Relaxed structures from a DFT study of Co(cyclo[CCHCHCHCH])(CO)2 adsorbed on Co/Si-terminated CoSi(100)

They can include metastable forms and reference structures, such as a clean host or a free molecule. Learned potentials proposed many of the starting structures, and made any amorphous part.

A slab (C7Co65H4O2Si64), relaxed in rev-vdW-DF2 with the first 64 atoms held:
142
Lattice="12.4992 0 0 0 12.4992 0 0 0 25" pbc="T T F"
Co 0 2.219 6
Co 6.25 2.219 6
Co 3.125 5.344 6
Co 9.374 5.344 6
Co 0 8.469 6
Co 6.25 8.469 6
Co 3.125 11.594 6
Co 9.374 11.594 6
Si 0.983 0 6.055
Si 7.232 0 6.055
Si 4.107 3.125 6.055
Si 10.357 3.125 6.055
Si 0.983 6.25 6.055
Si 7.232 6.25 6.055
Si 4.107 9.374 6.055
Si 10.357 9.374 6.055
Si 4.687 0.58 6.874
Si 10.937 0.58 6.874
Co 2.468 1.562 6.929
Co 8.718 1.562 6.929
Si 1.562 3.704 6.874
Si 7.812 3.704 6.874
Co 5.593 4.687 6.929
Co 11.842 4.687 6.929
Si 4.687 6.829 6.874
Si 10.937 6.829 6.874
Co 2.468 7.812 6.929
Co 8.718 7.812 6.929
Si 1.562 9.954 6.874
Si 7.812 9.954 6.874
Co 5.593 10.937 6.929
Co 11.842 10.937 6.929
Co 4.687 2.468 8.21
Co 10.937 2.468 8.21
Co 1.562 5.593 8.21
Co 7.812 5.593 8.21
Co 4.687 8.718 8.21
Co 10.937 8.718 8.21
Co 1.562 11.842 8.21
Co 7.812 11.842 8.21
Si 0.58 1.562 8.264
Si 6.829 1.562 8.264
Si 3.704 4.687 8.264
Si 9.954 4.687 8.264
Si 0.58 7.812 8.264
Si 6.829 7.812 8.264
Si 3.704 10.937 8.264
Si 9.954 10.937 8.264
Co 5.344 0 9.139
Co 11.594 0 9.139
Si 3.125 0.983 9.084
Si 9.374 0.983 9.084
Co 2.219 3.125 9.139
Co 8.469 3.125 9.139
Si 0 4.107 9.084
Si 6.25 4.107 9.084
Co 5.344 6.25 9.139
Co 11.594 6.25 9.139
Si 3.125 7.232 9.084
Si 9.374 7.232 9.084
Co 2.219 9.374 9.139
Co 8.469 9.374 9.139
Si 0 10.357 9.084
Si 6.25 10.357 9.084
Co 0.01 2.218 10.431
Co 6.257 2.216 10.425
Co 9.386 5.341 10.425
Co 3.133 5.357 10.428
Co 0.012 8.466 10.421
Co 6.278 8.471 10.423
Co 3.142 11.593 10.421
Co 9.386 11.587 10.423
Si 0.984 0.012 10.492
Si 4.105 3.121 10.485
Si 10.353 3.123 10.496
Si 7.237 6.244 10.493
Si 0.985 6.26 10.502
Si 4.124 9.365 10.467
Si 10.36 9.371 10.495
Si 7.227 12.493 10.497
Si 4.692 0.565 11.335
Si 10.932 0.573 11.303
Co 2.475 1.546 11.331
Co 8.719 1.532 11.312
Si 1.56 3.709 11.298
Si 7.815 3.692 11.301
Co 5.607 4.66 11.303
Co 11.855 4.664 11.307
Si 4.707 6.811 11.294
Si 10.951 6.821 11.299
Co 8.749 7.773 11.314
Si 1.561 9.95 11.293
Si 7.834 9.926 11.307
Co 5.63 10.9 11.344
Co 11.849 10.921 11.301
Co 2.467 7.833 11.354
Co 4.709 2.502 12.597
Co 10.972 2.484 12.613
Co 1.613 5.633 12.626
Co 7.858 5.606 12.614
Co 4.745 8.705 12.57
Co 11.014 8.745 12.626
Co 1.572 11.81 12.595
Co 7.824 11.816 12.605
Si 3.739 10.848 12.666
Si 3.739 4.673 12.84
Si 9.966 10.934 12.847
Si 0.602 1.546 12.851
Si 6.836 1.533 12.863
Si 9.986 4.665 12.864
Si 0.629 7.802 12.878
Si 6.863 7.802 12.853
Co 2.184 3.125 13.412
Co 8.448 3.069 13.402
Co 5.349 6.191 13.405
Co 11.594 6.206 13.399
Co 8.516 9.291 13.394
Co 11.567 12.458 13.418
Si 9.438 0.933 13.469
Si 3.173 1.067 13.546
Si 0.078 4.083 13.464
Si 6.335 4.05 13.465
Si 3.246 7.172 13.46
Si 9.493 7.173 13.462
Si 0.05 10.344 13.454
Co 5.387 12.42 13.478
Co 2.253 9.296 13.606
Si 6.38 10.24 13.624
Co 3.272 11.711 14.688
C 5.046 11.657 15.333
C 2.16 9.148 15.35
C 5.832 10.386 15.56
C 5.915 0.215 15.716
H 5.621 1.261 15.798
H 5.32 9.455 15.829
C 2.286 12.141 16.081
C 7.055 10.796 16.261
C 7.123 12.165 16.287
O 2.062 8.953 16.49
H 7.814 10.104 16.627
H 7.948 0.257 16.686
O 1.65 12.493 16.98

A slab (C7Co65H4O2Si64), relaxed in rev-vdW-DF2 with the first 64 atoms held:
142
Lattice="12.4992 0 0 0 12.4992 0 0 0 25" pbc="T T F"
Co 0 2.219 6
Co 6.25 2.219 6
Co 3.125 5.344 6
Co 9.374 5.344 6
Co 0 8.469 6
Co 6.25 8.469 6
Co 3.125 11.594 6
Co 9.374 11.594 6
Si 0.983 0 6.055
Si 7.232 0 6.055
Si 4.107 3.125 6.055
Si 10.357 3.125 6.055
Si 0.983 6.25 6.055
Si 7.232 6.25 6.055
Si 4.107 9.374 6.055
Si 10.357 9.374 6.055
Si 4.687 0.58 6.874
Si 10.937 0.58 6.874
Co 2.468 1.562 6.929
Co 8.718 1.562 6.929
Si 1.562 3.704 6.874
Si 7.812 3.704 6.874
Co 5.593 4.687 6.929
Co 11.842 4.687 6.929
Si 4.687 6.829 6.874
Si 10.937 6.829 6.874
Co 2.468 7.812 6.929
Co 8.718 7.812 6.929
Si 1.562 9.954 6.874
Si 7.812 9.954 6.874
Co 5.593 10.937 6.929
Co 11.842 10.937 6.929
Co 4.687 2.468 8.21
Co 10.937 2.468 8.21
Co 1.562 5.593 8.21
Co 7.812 5.593 8.21
Co 4.687 8.718 8.21
Co 10.937 8.718 8.21
Co 1.562 11.842 8.21
Co 7.812 11.842 8.21
Si 0.58 1.562 8.264
Si 6.829 1.562 8.264
Si 3.704 4.687 8.264
Si 9.954 4.687 8.264
Si 0.58 7.812 8.264
Si 6.829 7.812 8.264
Si 3.704 10.937 8.264
Si 9.954 10.937 8.264
Co 5.344 0 9.139
Co 11.594 0 9.139
Si 3.125 0.983 9.084
Si 9.374 0.983 9.084
Co 2.219 3.125 9.139
Co 8.469 3.125 9.139
Si 0 4.107 9.084
Si 6.25 4.107 9.084
Co 5.344 6.25 9.139
Co 11.594 6.25 9.139
Si 3.125 7.232 9.084
Si 9.374 7.232 9.084
Co 2.219 9.374 9.139
Co 8.469 9.374 9.139
Si 0 10.357 9.084
Si 6.25 10.357 9.084
Co 0.012 2.212 10.427
Co 6.261 2.226 10.426
Co 9.386 5.34 10.429
Co 3.143 5.355 10.42
Co 0.01 8.466 10.424
Co 6.268 8.464 10.418
Co 3.14 11.587 10.426
Co 9.388 11.59 10.428
Si 7.234 0.002 10.489
Si 4.111 3.125 10.492
Si 10.358 3.124 10.497
Si 0.987 6.249 10.491
Si 7.235 6.248 10.489
Si 4.108 9.379 10.474
Si 10.356 9.374 10.49
Si 0.986 12.496 10.492
Si 4.692 0.571 11.303
Si 10.943 0.57 11.306
Co 2.487 1.534 11.314
Co 8.732 1.536 11.311
Si 1.569 3.689 11.299
Si 7.815 3.694 11.312
Co 5.604 4.679 11.334
Co 11.864 4.665 11.315
Si 4.711 6.811 11.311
Si 10.94 6.821 11.303
Co 8.734 7.786 11.311
Si 1.582 9.944 11.323
Si 7.815 9.944 11.3
Co 5.606 10.917 11.296
Co 11.858 10.912 11.309
Co 2.463 7.814 11.362
Co 4.733 2.48 12.614
Co 10.988 2.487 12.615
Co 1.625 5.598 12.604
Co 7.846 5.616 12.612
Co 4.711 8.718 12.552
Co 10.979 8.75 12.615
Co 1.603 11.838 12.607
Co 7.853 11.865 12.607
Si 0.614 1.534 12.843
Si 3.747 4.647 12.823
Si 9.982 4.674 12.839
Si 0.586 7.802 12.783
Si 6.838 7.78 12.827
Si 3.733 10.899 12.848
Si 9.971 10.922 12.842
Si 6.856 1.547 12.853
Co 2.214 3.067 13.406
Co 8.465 3.073 13.412
Co 11.582 6.205 13.414
Co 8.441 9.322 13.409
Si 6.329 10.316 13.443
Co 5.328 12.443 13.406
Co 11.587 12.445 13.42
Si 3.217 0.934 13.474
Si 9.47 0.946 13.474
Si 0.101 4.072 13.47
Si 6.348 4.068 13.515
Co 5.342 6.162 13.531
Si 3.206 7.13 13.491
Si 9.462 7.2 13.469
Si 0.073 10.324 13.468
Co 2.253 9.312 13.621
C 4.614 6.705 15.255
C 2.457 9.777 15.38
H 5.449 8.789 15.546
Co 2.776 7.809 15.665
H 3.264 5.027 15.917
C 1.094 7.49 15.931
C 4.851 7.973 15.946
C 3.715 5.996 16.134
O 12.487 7.213 16.137
O 2.504 10.645 16.178
C 4.209 7.987 17.211
C 3.474 6.773 17.319
H 4.231 8.798 17.936
H 2.845 6.474 18.155

A slab (C7Co65H4O2Si64), relaxed in rev-vdW-DF2 with the first 64 atoms held:
142
Lattice="12.4992 0 0 0 12.4992 0 0 0 25" pbc="T T F"
Co 0 2.219 6
Co 6.25 2.219 6
Co 3.125 5.344 6
Co 9.374 5.344 6
Co 0 8.469 6
Co 6.25 8.469 6
Co 3.125 11.594 6
Co 9.374 11.594 6
Si 0.983 0 6.055
Si 7.232 0 6.055
Si 4.107 3.125 6.055
Si 10.357 3.125 6.055
Si 0.983 6.25 6.055
Si 7.232 6.25 6.055
Si 4.107 9.374 6.055
Si 10.357 9.374 6.055
Si 4.687 0.58 6.874
Si 10.937 0.58 6.874
Co 2.468 1.562 6.929
Co 8.718 1.562 6.929
Si 1.562 3.704 6.874
Si 7.812 3.704 6.874
Co 5.593 4.687 6.929
Co 11.842 4.687 6.929
Si 4.687 6.829 6.874
Si 10.937 6.829 6.874
Co 2.468 7.812 6.929
Co 8.718 7.812 6.929
Si 1.562 9.954 6.874
Si 7.812 9.954 6.874
Co 5.593 10.937 6.929
Co 11.842 10.937 6.929
Co 4.687 2.468 8.21
Co 10.937 2.468 8.21
Co 1.562 5.593 8.21
Co 7.812 5.593 8.21
Co 4.687 8.718 8.21
Co 10.937 8.718 8.21
Co 1.562 11.842 8.21
Co 7.812 11.842 8.21
Si 0.58 1.562 8.264
Si 6.829 1.562 8.264
Si 3.704 4.687 8.264
Si 9.954 4.687 8.264
Si 0.58 7.812 8.264
Si 6.829 7.812 8.264
Si 3.704 10.937 8.264
Si 9.954 10.937 8.264
Co 5.344 0 9.139
Co 11.594 0 9.139
Si 3.125 0.983 9.084
Si 9.374 0.983 9.084
Co 2.219 3.125 9.139
Co 8.469 3.125 9.139
Si 0 4.107 9.084
Si 6.25 4.107 9.084
Co 5.344 6.25 9.139
Co 11.594 6.25 9.139
Si 3.125 7.232 9.084
Si 9.374 7.232 9.084
Co 2.219 9.374 9.139
Co 8.469 9.374 9.139
Si 0 10.357 9.084
Si 6.25 10.357 9.084
Co 0.014 2.218 10.428
Co 6.262 2.225 10.427
Co 3.139 5.347 10.424
Co 9.402 5.359 10.422
Co 0.012 8.461 10.428
Co 6.262 8.468 10.414
Co 3.131 11.59 10.425
Co 9.39 11.587 10.423
Si 7.236 0.002 10.48
Si 4.108 3.133 10.498
Si 10.361 3.124 10.494
Si 0.987 6.249 10.503
Si 7.24 6.257 10.486
Si 4.106 9.373 10.48
Si 10.354 9.37 10.503
Si 0.979 12.497 10.496
Si 4.686 0.578 11.299
Si 10.944 0.565 11.303
Co 2.481 1.539 11.312
Co 8.737 1.527 11.307
Si 1.577 3.7 11.304
Si 7.828 3.682 11.292
Co 5.595 4.692 11.333
Co 11.868 4.657 11.312
Si 4.708 6.82 11.321
Si 10.947 6.814 11.312
Co 2.495 7.781 11.325
Si 1.565 9.937 11.305
Si 7.826 9.955 11.301
Co 5.596 10.928 11.281
Co 11.856 10.903 11.315
Co 8.71 7.814 11.378
Co 4.733 2.485 12.614
Co 10.986 2.486 12.613
Co 1.643 5.619 12.627
Co 7.872 5.568 12.565
Co 4.73 8.749 12.592
Co 10.959 8.709 12.615
Co 7.847 11.847 12.59
Co 1.597 11.853 12.612
Si 6.864 1.527 12.844
Si 0.602 7.799 12.849
Si 6.848 7.801 12.798
Si 3.72 10.928 12.833
Si 0.614 1.544 12.856
Si 3.773 4.688 12.885
Si 9.99 4.67 12.861
Si 9.977 10.898 12.867
Co 2.225 3.083 13.403
Co 8.47 3.057 13.397
Si 6.347 4.03 13.448
Co 11.606 6.186 13.406
Co 2.217 9.315 13.416
Si 6.281 10.346 13.413
Co 11.581 12.443 13.403
Co 5.325 12.455 13.414
Si 3.212 0.945 13.47
Si 9.472 0.926 13.469
Si 0.112 4.068 13.467
Co 5.476 6.187 13.55
Si 3.262 7.202 13.488
Si 0.08 10.306 13.476
Si 9.454 7.149 13.57
Co 8.429 9.343 13.568
C 6.363 6.69 15.204
C 8.419 9.819 15.304
Co 8.318 7.773 15.571
H 7.758 4.973 15.654
H 5.567 8.747 15.676
C 7.341 5.935 15.947
C 6.201 7.913 15.977
C 9.939 7.853 16.178
O 8.421 10.626 16.164
O 10.999 7.907 16.637
C 7.681 6.628 17.152
C 6.95 7.86 17.177
H 8.355 6.267 17.927
H 6.995 8.624 17.949
